Relaxed structures: Mg6ZrS8

In Mg6ZrS8, one S atom in 16 (6-fold site) was replaced by P or Sb. All runs used one cell of 30 atoms, in which the atoms and the lattice relaxed.

Mg6ZrS8 (I4/mmm), relaxed in r2SCAN (VASP):
{"group": "I4/mmm", "cell": {"a": 7.369, "c": 10.417}, "sites": [["Mg", "4c", 0, 0.5, 0], ["Mg", "8f", 0.25, 0.25, 0.25], ["S", "4d", 0, 0.5, 0.25], ["S", "4e", 0, 0, 0.2462], ["S", "8h", 0.2461, 0.2461, 0], ["Zr", "2a", 0, 0, 0]]}

Mg6ZrS8 (I4/mmm), relaxed in PBEsol (VASP):
{"group": "I4/mmm", "cell": {"a": 7.332, "c": 10.364}, "sites": [["Mg", "4c", 0, 0.5, 0], ["Mg", "8f", 0.25, 0.25, 0.25], ["S", "4d", 0, 0.5, 0.25], ["S", "4e", 0, 0, 0.2467], ["S", "8h", 0.2466, 0.2466, 0], ["Zr", "2a", 0, 0, 0]]}

P substituting for S (6-fold site) in Mg6ZrS8 (I4/mmm), 1 in 16, spin-polarized, relaxed in r2SCAN (VASP):
{"group": "P-4m2", "cell": {"a": 7.386, "c": 10.447}, "sites": [["Mg", "2e", 0, 0, 0.2481], ["Mg", "2f", 0.5, 0.5, 0.2518], ["Mg", "4h", 0.2497, 0.2497, 0], ["Mg", "4i", 0.2475, 0.2475, 0.5], ["P", "1c", 0.5, 0.5, 0.5], ["S", "1a", 0, 0, 0], ["S", "1b", 0.5, 0.5, 0], ["S", "1d", 0, 0, 0.5], ["S", "2g", 0, 0.5, 0.002], ["S", "2g", 0, 0.5, 0.4947], ["S", "8l", 0.2439, 0.2532, 0.2487], ["Zr", "2g", 0, 0.5, 0.2461]]}

P substituting for S (6-fold site) in Mg6ZrS8 (I4/mmm), 1 in 16, spin-polarized, relaxed in PBEsol (VASP):
{"group": "P-4m2", "cell": {"a": 7.348, "c": 10.393}, "sites": [["Mg", "2e", 0, 0, 0.2484], ["Mg", "2f", 0.5, 0.5, 0.2515], ["Mg", "4h", 0.2496, 0.2496, 0], ["Mg", "4i", 0.2478, 0.2478, 0.5], ["P", "1c", 0.5, 0.5, 0.5], ["S", "1a", 0, 0, 0], ["S", "1b", 0.5, 0.5, 0], ["S", "1d", 0, 0, 0.5], ["S", "2g", 0, 0.5, 0.001], ["S", "2g", 0, 0.5, 0.4945], ["S", "8l", 0.2444, 0.2529, 0.2487], ["Zr", "2g", 0, 0.5, 0.2455]]}

Sb substituting for S (6-fold site) in Mg6ZrS8 (I4/mmm), 1 in 16, spin-polarized, relaxed in r2SCAN (VASP):
{"group": "P-4m2", "cell": {"a": 7.459, "c": 10.56}, "sites": [["Mg", "2e", 0, 0, 0.2416], ["Mg", "2f", 0.5, 0.5, 0.2378], ["Mg", "4h", 0.2475, 0.2475, 0], ["Mg", "4i", 0.2369, 0.2369, 0.5], ["S", "1a", 0, 0, 0], ["S", "1b", 0.5, 0.5, 0], ["S", "1d", 0, 0, 0.5], ["S", "2g", 0, 0.5, 0.0024], ["S", "2g", 0, 0.5, 0.4921], ["S", "8l", 0.2404, 0.2534, 0.2465], ["Sb", "1c", 0.5, 0.5, 0.5], ["Zr", "2g", 0, 0.5, 0.2441]]}

Sb substituting for S (6-fold site) in Mg6ZrS8 (I4/mmm), 1 in 16, spin-polarized, relaxed in PBEsol (VASP):
{"group": "P-4m2", "cell": {"a": 7.423, "c": 10.5}, "sites": [["Mg", "2e", 0, 0, 0.2425], ["Mg", "2f", 0.5, 0.5, 0.2377], ["Mg", "4h", 0.2475, 0.2475, 0], ["Mg", "4i", 0.2368, 0.2368, 0.5], ["S", "1a", 0, 0, 0], ["S", "1b", 0.5, 0.5, 0], ["S", "1d", 0, 0, 0.5], ["S", "2g", 0, 0.5, 0.0012], ["S", "2g", 0, 0.5, 0.492], ["S", "8l", 0.2411, 0.2535, 0.2471], ["Sb", "1c", 0.5, 0.5, 0.5], ["Zr", "2g", 0, 0.5, 0.2435]]}
